Relaxed structures from a DFT study of anatase TiO2 with 6 Zr for Ti in 8 formula units; one quasi-random cell, stress-free

They can include metastable forms, forms that only their symmetry keeps from distorting, and reference structures, such as a clean host or a free molecule. Many lattices were held, and may come from another functional. Learned potentials proposed many of the starting structures, and made any amorphous part.

A crystal, started in the anatase structure (TiZr3O8), relaxed in PBEsol with the lattice free:
{"group": "P-1", "cell": {"a": 5.566, "b": 5.567, "c": 10.423, "alpha": 89.2, "beta": 89.65, "gamma": 89.97}, "sites": [["O", "2i", 0.1091, 0.3602, 0.9237], ["O", "2i", 0.1189, 0.868, 0.8204], ["O", "2i", 0.1346, 0.8688, 0.4184], ["O", "2i", 0.1356, 0.3875, 0.3377], ["O", "2i", 0.3814, 0.129, 0.6623], ["O", "2i", 0.3822, 0.6142, 0.5749], ["O", "2i", 0.3858, 0.6268, 0.1863], ["O", "2i", 0.3923, 0.1411, 0.076], ["Ti", "2i", 0.3792, 0.6252, 0.3804], ["Zr", "2i", 0.1269, 0.8687, 0.619], ["Zr", "2i", 0.1353, 0.3835, 0.1305], ["Zr", "2i", 0.3695, 0.1216, 0.8695]]}

A crystal, started in the anatase structure (TiZr3O8), relaxed in r2SCAN+rVV10 with the lattice free:
{"group": "P-1", "cell": {"a": 5.577, "b": 5.578, "c": 10.425, "alpha": 89.05, "beta": 89.55, "gamma": 89.96}, "sites": [["O", "2i", 0.1066, 0.3579, 0.9234], ["O", "2i", 0.1179, 0.8664, 0.8206], ["O", "2i", 0.135, 0.8688, 0.4179], ["O", "2i", 0.1364, 0.3883, 0.3383], ["O", "2i", 0.381, 0.1286, 0.6617], ["O", "2i", 0.3821, 0.6138, 0.5751], ["O", "2i", 0.3876, 0.6276, 0.1863], ["O", "2i", 0.3943, 0.143, 0.0762], ["Ti", "2i", 0.3798, 0.6256, 0.3804], ["Zr", "2i", 0.1266, 0.868, 0.6189], ["Zr", "2i", 0.1369, 0.3849, 0.1306], ["Zr", "2i", 0.368, 0.1203, 0.8694]]}

A crystal, started in the anatase structure (TiZr3O8), relaxed in LDA with the lattice free:
{"group": "P-1", "cell": {"a": 5.519, "b": 5.522, "c": 10.364, "alpha": 88.67, "beta": 89.25, "gamma": 89.83}, "sites": [["O", "2i", 0.0967, 0.3481, 0.9253], ["O", "2i", 0.1125, 0.8636, 0.8203], ["O", "2i", 0.1363, 0.8702, 0.4183], ["O", "2i", 0.138, 0.3909, 0.3372], ["O", "2i", 0.3795, 0.1254, 0.6627], ["O", "2i", 0.3808, 0.6119, 0.5749], ["O", "2i", 0.3918, 0.6311, 0.187], ["O", "2i", 0.4057, 0.1539, 0.074], ["Ti", "2i", 0.3811, 0.6274, 0.38], ["Zr", "2i", 0.125, 0.8662, 0.6192], ["Zr", "2i", 0.1415, 0.3891, 0.1301], ["Zr", "2i", 0.3634, 0.1161, 0.8697]]}
